Relaxed structures: P-62m Pd2Ge(10-10) on P-1 HfZrO4(101) [baddeleyite (-101)]

3 cells of Pd2Ge(10-10) on 2 of HfZrO4(101), with [1-210] along [10-1]; the film is strained by +1.1% and −0.6% in the plane and −0.1% along its normal. The learned potential PET-MAD placed the film on the substrate, for up to three pairs of terminations. DFT then relaxed up to 6 Å on each side of the interface, with the rest of the substrate held and the rest of the film rigid, and the same atoms of each slab alone.

The interface (18 Ge, 20 Hf, 80 O, 36 Pd and 20 Zr atoms), relaxed in r2SCAN+rVV10:
174
Lattice="0.001 6.738 0 -10.3872 0 0 0 0 44.8" pbc="T T F"
O -5.539 0.855 6.881
O -0.345 0.855 6.881
O -6.368 3.836 7.804
O -1.175 3.836 7.804
Zr -5.311 5.802 7.826
Zr -0.117 5.802 7.826
O -9.09 4.189 8.02
O -3.897 4.189 8.02
Zr -10.237 2.324 8.205
Zr -5.044 2.324 8.205
O -9.373 0.339 8.87
O -4.179 0.339 8.87
O -6.825 6.022 9.059
O -1.632 6.022 9.059
Hf -7.577 4.038 9.502
Hf -2.383 4.038 9.502
O -6.472 2.04 9.711
O -1.278 2.04 9.711
O -8.978 2.516 10.04
O -3.784 2.516 10.04
Hf -7.94 0.568 10.253
Hf -2.746 0.568 10.253
O -8.601 5.343 10.78
O -3.408 5.343 10.78
O -6.024 4.213 10.971
O -0.831 4.213 10.971
Zr -5.363 2.322 11.637
Zr -0.17 2.322 11.637
O -6.402 0.323 11.787
O -1.208 0.323 11.787
O -9.065 0.786 12.036
O -3.871 0.786 12.036
Zr -10.119 5.521 12.141
Zr -4.926 5.521 12.141
O -9.47 3.595 12.813
O -4.277 3.595 12.813
O -6.883 2.486 13.003
O -1.69 2.486 13.003
Hf -7.534 0.533 13.615
Hf -2.34 0.533 13.615
O -6.498 5.287 13.763
O -1.305 5.287 13.763
O -8.991 5.774 14.018
O -3.798 5.774 14.018
Hf -7.957 3.79 14.166
Hf -2.764 3.79 14.166
O -8.608 1.837 14.777
O -3.414 1.837 14.777
O -6.02 0.728 14.968
O -0.827 0.728 14.968
Zr -5.374 5.521 15.613
Zr -0.18 5.521 15.613
O -6.427 3.54 15.753
O -1.234 3.54 15.753
O -9.076 4.016 15.996
O -3.882 4.016 15.996
Zr -10.129 2.035 16.136
Zr -4.936 2.035 16.136
O -9.484 0.089 16.781
O -4.29 0.089 16.781
O -6.896 5.718 16.972
O -1.702 5.718 16.972
Hf -7.546 3.766 17.583
Hf -2.352 3.766 17.583
O -6.512 1.782 17.731
O -1.318 1.782 17.731
O -9.005 2.268 17.986
O -3.811 2.268 17.986
Hf -7.97 0.285 18.134
Hf -2.777 0.285 18.134
O -8.62 5.07 18.745
O -3.426 5.07 18.745
O -6.033 3.961 18.936
O -0.839 3.961 18.936
Zr -5.387 2.016 19.581
Zr -0.193 2.016 19.581
O -6.441 0.034 19.721
O -1.247 0.034 19.721
O -9.089 0.511 19.964
O -3.895 0.511 19.964
Zr -10.142 5.267 20.104
Zr -4.948 5.267 20.104
O -9.496 3.322 20.749
O -4.302 3.322 20.749
O -6.909 2.213 20.94
O -1.715 2.213 20.94
Hf -7.558 0.267 21.566
Hf -2.383 0.268 21.566
O -6.508 5.022 21.725
O -1.336 5.021 21.686
O -9.007 5.497 21.941
O -3.838 5.498 21.973
Hf -7.974 3.514 22.095
Hf -2.796 3.511 22.086
O -8.639 1.588 22.68
O -3.473 1.579 22.722
O -0.876 0.431 22.922
O -6.104 0.434 23.014
Zr -0.183 5.259 23.525
O -1.226 3.308 23.632
Zr -5.411 5.262 23.605
O -6.438 3.316 23.74
O -9.06 3.76 23.956
O -3.862 3.751 23.982
Zr -10.156 1.764 24.086
Zr -4.983 1.751 24.179
O -9.4 6.57 24.613
O -4.223 6.525 24.709
O -6.818 5.425 25.146
O -1.528 5.384 25.063
Hf -2.385 3.405 25.42
O -1.358 1.548 25.494
Hf -7.657 3.472 25.545
O -6.591 1.591 25.66
O -9.069 1.996 25.878
O -3.789 1.981 25.885
Hf -2.697 0.058 26.007
Hf -8.05 0.087 26.061
O -3.273 4.776 26.701
O -8.819 4.855 26.655
Pd -6.353 1.9 27.916
Pd -10.326 2.025 27.866
Pd -3.363 1.79 28.097
Ge -9.969 4.499 28.147
Ge -6.54 4.336 28.357
Ge -3.313 4.32 28.474
Pd -5.013 6.33 28.643
Pd -1.467 6.402 28.627
Pd -8.371 0.115 28.838
Pd -8.394 3.172 29.748
Pd -1.484 3.25 29.803
Pd -4.958 3.188 29.989
Ge -10.251 1.177 30.145
Ge -6.542 1.132 30.215
Ge -3.133 1.091 30.308
Pd -10.054 5.396 30.519
Pd -6.72 5.378 30.631
Pd -3.226 5.41 30.67
Pd -8.413 0.433 32.13
Pd -1.414 0.389 32.111
Pd -10.138 2.697 32.097
Pd -6.711 2.696 32.139
Ge -8.422 4.487 32.139
Ge -1.429 4.52 32.111
Pd -4.951 0.429 32.162
Pd -3.148 2.707 32.162
Ge -4.954 4.486 32.187
Pd -10.127 5.403 33.689
Pd -6.665 5.403 33.689
Pd -3.202 5.403 33.689
Ge -10.127 1.139 34.063
Ge -6.665 1.139 34.063
Ge -3.203 1.139 34.063
Pd -8.396 3.169 34.395
Pd -4.934 3.169 34.395
Pd -1.472 3.169 34.395
Pd -8.396 6.638 35.59
Pd -4.933 6.638 35.59
Pd -1.471 6.638 35.59
Ge -10.127 4.557 35.991
Ge -6.665 4.557 35.991
Ge -3.202 4.557 35.991
Pd -10.128 2.047 36.374
Pd -6.665 2.047 36.374
Pd -3.203 2.047 36.374
Pd -8.395 3.878 37.605
Pd -4.933 3.878 37.605
Pd -1.47 3.878 37.605
Pd -10.126 6.228 37.841
Pd -6.664 6.228 37.841
Pd -3.202 6.228 37.841
Ge -8.395 1.257 37.941
Ge -4.933 1.257 37.941
Ge -1.471 1.257 37.941

The strained slab of P-62m Pd2Ge(10-10) alone (18 Ge and 36 Pd atoms), relaxed in r2SCAN+rVV10:
54
Lattice="0.001 6.738 0 -10.3872 0 0 0 0 23.04" pbc="T T F"
Pd -10.269 2.089 6.571
Pd -6.536 2.088 6.57
Pd -3.217 2.071 6.573
Ge -10.132 4.561 6.879
Ge -6.675 4.56 6.879
Ge -3.21 4.551 6.885
Pd -4.942 6.483 7.209
Pd -1.478 6.485 7.209
Pd -8.403 6.583 7.234
Pd -8.403 3.282 8.374
Pd -4.916 3.341 8.43
Pd -1.507 3.339 8.429
Ge -10.127 1.151 8.741
Ge -6.677 1.152 8.741
Ge -3.207 1.165 8.753
Pd -10.118 5.449 9.211
Pd -6.691 5.451 9.212
Pd -3.209 5.479 9.228
Pd -8.405 0.457 10.725
Pd -4.953 0.46 10.706
Pd -1.468 0.46 10.707
Pd -10.133 2.708 10.67
Pd -6.676 2.708 10.671
Pd -3.211 2.708 10.692
Ge -8.404 4.502 10.706
Ge -4.944 4.519 10.707
Ge -1.477 4.517 10.707
Pd -10.135 5.424 12.241
Pd -6.673 5.424 12.241
Pd -3.21 5.424 12.241
Ge -10.135 1.16 12.616
Ge -6.673 1.16 12.616
Ge -3.211 1.16 12.616
Pd -8.404 3.19 12.947
Pd -4.942 3.19 12.947
Pd -1.48 3.19 12.947
Pd -8.403 6.659 14.143
Pd -4.941 6.659 14.143
Pd -1.479 6.659 14.143
Ge -10.135 4.579 14.544
Ge -6.672 4.579 14.544
Ge -3.21 4.579 14.544
Pd -10.136 2.068 14.926
Pd -6.673 2.068 14.926
Pd -3.211 2.068 14.926
Pd -8.403 3.899 16.157
Pd -4.941 3.899 16.157
Pd -1.478 3.899 16.157
Pd -10.134 6.249 16.393
Pd -6.672 6.249 16.393
Pd -3.209 6.249 16.393
Ge -8.403 1.279 16.494
Ge -4.941 1.279 16.494
Ge -1.478 1.279 16.494

The interface (18 Ge, 20 Hf, 80 O, 36 Pd and 20 Zr atoms), relaxed in r2SCAN+rVV10:
174
Lattice="0.001 6.738 0 -10.3872 0 0 0 0 44.8" pbc="T T F"
O -7.329 5.844 6.891
O -2.135 5.844 6.891
O -6.52 2.094 7.793
O -1.327 2.094 7.793
Hf -7.571 4.057 7.819
Hf -2.377 4.057 7.819
O -8.968 2.438 7.998
O -3.774 2.438 7.998
Hf -7.829 0.579 8.201
Hf -2.635 0.579 8.201
O -8.725 5.322 8.832
O -3.531 5.322 8.832
O -6.083 4.267 9.061
O -0.889 4.267 9.061
Zr -5.305 2.293 9.495
Zr -0.112 2.293 9.495
O -6.433 0.296 9.705
O -1.24 0.296 9.705
O -9.071 0.764 10.021
O -3.878 0.764 10.021
Zr -10.131 5.556 10.245
Zr -4.938 5.556 10.245
O -9.462 3.598 10.781
O -4.268 3.598 10.781
O -6.862 2.464 10.984
O -1.668 2.464 10.984
Hf -7.533 0.568 11.611
Hf -2.339 0.568 11.611
O -6.511 5.305 11.773
O -1.318 5.305 11.773
O -8.998 5.781 12.038
O -3.805 5.781 12.038
Hf -7.953 3.766 12.143
Hf -2.759 3.766 12.143
O -8.608 1.837 12.785
O -3.414 1.837 12.785
O -6.02 0.728 12.975
O -0.827 0.728 12.975
Zr -5.374 5.521 13.621
Zr -0.18 5.521 13.621
O -6.427 3.54 13.76
O -1.234 3.54 13.76
O -9.076 4.016 14.003
O -3.882 4.016 14.003
Zr -10.129 2.035 14.143
Zr -4.936 2.035 14.143
O -9.484 0.089 14.788
O -4.29 0.089 14.788
O -6.896 5.718 14.979
O -1.702 5.718 14.979
Hf -7.546 3.766 15.591
Hf -2.352 3.766 15.591
O -6.512 1.782 15.738
O -1.318 1.782 15.738
O -9.005 2.268 15.993
O -3.811 2.268 15.993
Hf -7.97 0.285 16.141
Hf -2.777 0.285 16.141
O -8.62 5.07 16.753
O -3.426 5.07 16.753
O -6.033 3.961 16.944
O -0.839 3.961 16.944
Zr -5.387 2.016 17.589
Zr -0.193 2.016 17.589
O -6.441 0.034 17.728
O -1.247 0.034 17.728
O -9.089 0.511 17.971
O -3.895 0.511 17.971
Zr -10.142 5.267 18.111
Zr -4.948 5.267 18.111
O -9.496 3.322 18.756
O -4.302 3.322 18.756
O -6.909 2.213 18.947
O -1.715 2.213 18.947
Hf -7.559 0.261 19.559
Hf -2.366 0.261 19.559
O -6.524 5.015 19.706
O -1.331 5.015 19.706
O -9.017 5.501 19.962
O -3.823 5.501 19.962
Hf -7.983 3.517 20.109
Hf -2.789 3.517 20.109
O -8.633 1.565 20.721
O -3.44 1.565 20.721
O -6.046 0.456 20.912
O -0.852 0.456 20.912
Zr -5.381 5.255 21.565
Zr -0.207 5.254 21.566
O -6.442 3.273 21.686
O -1.269 3.276 21.723
O -9.115 3.739 21.924
O -3.897 3.74 21.958
Zr -10.164 1.762 22.07
Zr -4.954 1.757 22.066
O -9.504 6.578 22.683
O -4.282 6.569 22.729
O -6.899 5.421 22.924
O -1.672 5.425 23.018
Hf -7.59 3.502 23.509
O -6.564 1.546 23.618
Hf -2.363 3.505 23.586
O -1.354 1.553 23.723
O -9.072 2.015 23.945
O -3.884 2.006 23.98
Hf -7.998 0.012 24.077
Hf -2.783 0 24.174
O -8.744 4.814 24.593
O -3.53 4.773 24.688
O -6.253 3.628 25.035
O -0.962 3.67 25.108
Zr -5.408 1.647 25.43
Zr -0.134 1.714 25.545
O -6.444 6.533 25.493
O -1.215 6.582 25.665
O -9.091 0.239 25.85
O -3.984 0.224 25.868
Zr -5.072 5.043 25.983
Zr -10.11 5.07 26.043
O -4.497 3.033 26.707
O -9.34 3.107 26.664
Pd -1.433 0.15 27.914
Pd -7.831 0.277 27.855
Pd -4.411 0.045 28.087
Ge -8.194 2.744 28.148
Ge -1.24 2.588 28.358
Ge -4.459 2.567 28.474
Pd -6.309 4.657 28.643
Pd -2.766 4.585 28.652
Pd -9.787 5.117 28.851
Pd -9.771 1.418 29.741
Pd -6.29 1.498 29.798
Pd -2.816 1.435 29.991
Ge -7.902 6.165 30.139
Ge -1.236 6.117 30.214
Ge -4.636 6.074 30.3
Pd -8.111 3.639 30.519
Pd -1.051 3.626 30.629
Pd -4.548 3.655 30.671
Pd -8.024 0.942 32.092
Pd -1.063 0.941 32.138
Ge -9.739 2.732 32.139
Ge -6.346 2.764 32.11
Pd -9.748 5.416 32.137
Pd -6.36 5.372 32.11
Pd -4.627 0.951 32.158
Ge -2.819 2.732 32.186
Pd -2.823 5.412 32.161
Pd -8.034 3.647 33.687
Pd -4.571 3.647 33.687
Pd -1.109 3.647 33.687
Ge -8.033 6.122 34.062
Ge -4.571 6.122 34.062
Ge -1.108 6.122 34.062
Pd -9.766 1.414 34.393
Pd -6.303 1.414 34.393
Pd -2.841 1.414 34.393
Pd -9.765 4.882 35.589
Pd -6.302 4.882 35.589
Pd -2.84 4.882 35.589
Ge -8.034 2.802 35.99
Ge -4.571 2.802 35.99
Ge -1.109 2.802 35.99
Pd -8.034 0.292 36.372
Pd -4.572 0.292 36.372
Pd -1.11 0.292 36.372
Pd -9.764 2.123 37.603
Pd -6.302 2.123 37.603
Pd -2.839 2.123 37.603
Pd -8.033 4.472 37.839
Pd -4.571 4.472 37.839
Pd -1.108 4.472 37.839
Ge -9.764 6.24 37.94
Ge -6.301 6.24 37.94
Ge -2.839 6.24 37.94

The interface (18 Ge, 20 Hf, 80 O, 36 Pd and 20 Zr atoms), relaxed in r2SCAN+rVV10:
174
Lattice="0.001 6.738 0 -10.3872 0 0 0 0 44.8" pbc="T T F"
O -5.539 0.855 6.829
O -0.345 0.855 6.829
O -6.368 3.836 7.752
O -1.175 3.836 7.752
Zr -5.311 5.802 7.774
Zr -0.117 5.802 7.774
O -9.09 4.189 7.968
O -3.897 4.189 7.968
Zr -10.237 2.324 8.152
Zr -5.044 2.324 8.152
O -9.373 0.339 8.817
O -4.179 0.339 8.817
O -6.825 6.022 9.007
O -1.632 6.022 9.007
Hf -7.577 4.038 9.45
Hf -2.383 4.038 9.45
O -6.472 2.04 9.659
O -1.278 2.04 9.659
O -8.978 2.516 9.987
O -3.784 2.516 9.987
Hf -7.94 0.568 10.201
Hf -2.746 0.568 10.201
O -8.601 5.343 10.727
O -3.408 5.343 10.727
O -6.024 4.213 10.919
O -0.831 4.213 10.919
Zr -5.363 2.322 11.585
Zr -0.17 2.322 11.585
O -6.402 0.323 11.734
O -1.208 0.323 11.734
O -9.065 0.786 11.983
O -3.871 0.786 11.983
Zr -10.119 5.521 12.088
Zr -4.926 5.521 12.088
O -9.47 3.595 12.76
O -4.277 3.595 12.76
O -6.883 2.486 12.951
O -1.69 2.486 12.951
Hf -7.534 0.533 13.563
Hf -2.34 0.533 13.563
O -6.498 5.287 13.711
O -1.305 5.287 13.711
O -8.991 5.774 13.966
O -3.798 5.774 13.966
Hf -7.957 3.79 14.113
Hf -2.764 3.79 14.113
O -8.608 1.837 14.725
O -3.414 1.837 14.725
O -6.02 0.728 14.916
O -0.827 0.728 14.916
Zr -5.374 5.521 15.561
Zr -0.18 5.521 15.561
O -6.427 3.54 15.701
O -1.234 3.54 15.701
O -9.076 4.016 15.944
O -3.882 4.016 15.944
Zr -10.129 2.035 16.083
Zr -4.936 2.035 16.083
O -9.484 0.089 16.729
O -4.29 0.089 16.729
O -6.896 5.718 16.919
O -1.702 5.718 16.919
Hf -7.546 3.766 17.531
Hf -2.352 3.766 17.531
O -6.512 1.782 17.679
O -1.318 1.782 17.679
O -9.005 2.268 17.934
O -3.811 2.268 17.934
Hf -7.97 0.285 18.081
Hf -2.777 0.285 18.081
O -8.62 5.07 18.693
O -3.426 5.07 18.693
O -6.033 3.961 18.884
O -0.839 3.961 18.884
Zr -5.387 2.016 19.529
Zr -0.193 2.016 19.529
O -6.441 0.034 19.669
O -1.247 0.034 19.669
O -9.089 0.511 19.912
O -3.895 0.511 19.912
Zr -10.142 5.267 20.051
Zr -4.948 5.267 20.051
O -9.496 3.322 20.697
O -4.302 3.322 20.697
O -6.909 2.213 20.887
O -1.715 2.213 20.887
Hf -7.568 0.268 21.513
Hf -2.374 0.272 21.523
O -6.521 5.02 21.648
O -1.321 5.03 21.665
O -9.022 5.5 21.904
O -3.826 5.498 21.904
Hf -7.984 3.511 22.034
Hf -2.791 3.51 22.035
O -8.661 1.583 22.643
O -3.461 1.586 22.652
O -6.079 0.424 22.905
O -0.918 0.44 22.963
Zr -5.396 5.261 23.508
Zr -0.187 5.263 23.517
O -6.427 3.32 23.623
O -1.232 3.305 23.634
O -9.06 3.742 23.903
O -3.871 3.76 23.908
Zr -10.143 1.754 24.108
Zr -4.993 1.755 24.093
O -4.201 6.533 24.615
O -9.376 6.56 24.584
O -6.773 5.399 25.065
O -1.525 5.419 25.087
Hf -7.61 3.438 25.418
Hf -2.415 3.448 25.393
O -6.572 1.54 25.482
O -1.343 1.624 25.646
O -8.989 1.969 25.841
O -3.827 1.984 25.822
Hf -7.959 0.065 25.995
Hf -2.76 0.101 25.962
O -8.803 4.777 26.526
O -3.398 4.804 26.618
Pd -1.133 2.54 27.977
Pd -8.098 2.167 28.124
Pd -4.669 2.158 28.05
Ge -9.62 4.223 28.129
Ge -6.356 4.079 28.276
Ge -3.042 4.183 28.333
Pd -6.489 6.558 28.582
Pd -9.757 6.685 28.611
Pd -2.875 6.716 28.684
Pd -1.127 4.84 29.852
Ge -4.686 0.733 30.144
Ge -1.128 0.805 30.103
Pd -8.129 4.828 30.144
Pd -4.66 4.87 30.104
Ge -8.103 0.713 30.235
Pd -6.367 2.541 30.265
Pd -2.926 2.544 30.26
Pd -9.816 2.557 30.262
Pd -9.898 6.527 31.715
Pd -6.358 6.532 31.725
Pd -2.854 6.539 31.676
Ge -9.848 4.107 32.122
Ge -6.373 4.095 32.12
Ge -2.907 4.118 32.119
Pd -8.103 1.978 32.505
Pd -4.634 1.98 32.492
Pd -1.184 2.024 32.468
Pd -8.104 5.347 33.632
Pd -4.641 5.347 33.632
Pd -1.179 5.347 33.632
Ge -9.833 0.734 34.005
Ge -6.37 0.734 34.005
Ge -2.908 0.734 34.005
Pd -9.837 3.177 34.419
Pd -6.375 3.177 34.419
Pd -2.912 3.177 34.419
Pd -9.837 5.851 35.827
Pd -6.375 5.851 35.827
Pd -2.912 5.851 35.827
Pd -8.105 1.455 35.971
Pd -4.643 1.455 35.971
Pd -1.18 1.455 35.971
Ge -8.106 4.054 36.013
Ge -4.643 4.054 36.013
Ge -1.181 4.054 36.013
Pd -9.838 3.212 37.545
Pd -6.375 3.212 37.545
Pd -2.913 3.212 37.545
Ge -9.837 0.734 37.793
Ge -6.374 0.734 37.793
Ge -2.912 0.734 37.793
Pd -8.107 5.702 37.994
Pd -4.644 5.702 37.994
Pd -1.182 5.702 37.994

The strained slab of P-62m Pd2Ge(10-10) alone (18 Ge and 36 Pd atoms), relaxed in r2SCAN+rVV10:
54
Lattice="0.001 6.738 0 -10.3872 0 0 0 0 23.04" pbc="T T F"
Pd -8.123 2.39 6.602
Pd -4.667 2.386 6.603
Pd -1.204 2.398 6.6
Ge -9.852 4.149 6.755
Ge -6.393 4.149 6.759
Ge -2.944 4.149 6.756
Pd -9.851 6.62 7.047
Pd -2.942 6.619 7.049
Pd -6.393 6.618 7.054
Ge -8.128 0.733 8.573
Ge -4.665 0.733 8.577
Ge -1.203 0.731 8.561
Pd -8.127 4.84 8.606
Pd -4.664 4.84 8.613
Pd -1.202 4.84 8.59
Pd -9.859 2.532 8.758
Pd -6.396 2.532 8.762
Pd -2.933 2.532 8.759
Pd -9.862 6.559 10.154
Pd -6.397 6.56 10.157
Pd -2.927 6.559 10.154
Ge -9.859 4.12 10.585
Ge -6.396 4.12 10.588
Ge -2.929 4.12 10.586
Pd -8.129 1.979 10.961
Pd -4.663 1.976 10.962
Pd -1.202 1.98 10.96
Pd -8.127 5.364 12.082
Pd -4.664 5.364 12.082
Pd -1.202 5.364 12.082
Ge -9.855 0.751 12.456
Ge -6.393 0.751 12.456
Ge -2.931 0.751 12.456
Pd -9.86 3.194 12.87
Pd -6.398 3.194 12.87
Pd -2.935 3.194 12.87
Pd -9.86 5.868 14.278
Pd -6.397 5.868 14.278
Pd -2.935 5.868 14.278
Pd -8.128 1.472 14.421
Pd -4.666 1.472 14.421
Pd -1.203 1.472 14.421
Ge -8.129 4.071 14.464
Ge -4.666 4.071 14.464
Ge -1.204 4.071 14.464
Pd -9.861 3.229 15.995
Pd -6.398 3.229 15.995
Pd -2.936 3.229 15.995
Ge -9.86 0.751 16.243
Ge -6.397 0.751 16.243
Ge -2.935 0.751 16.243
Pd -8.13 5.719 16.444
Pd -4.667 5.719 16.444
Pd -1.205 5.719 16.444
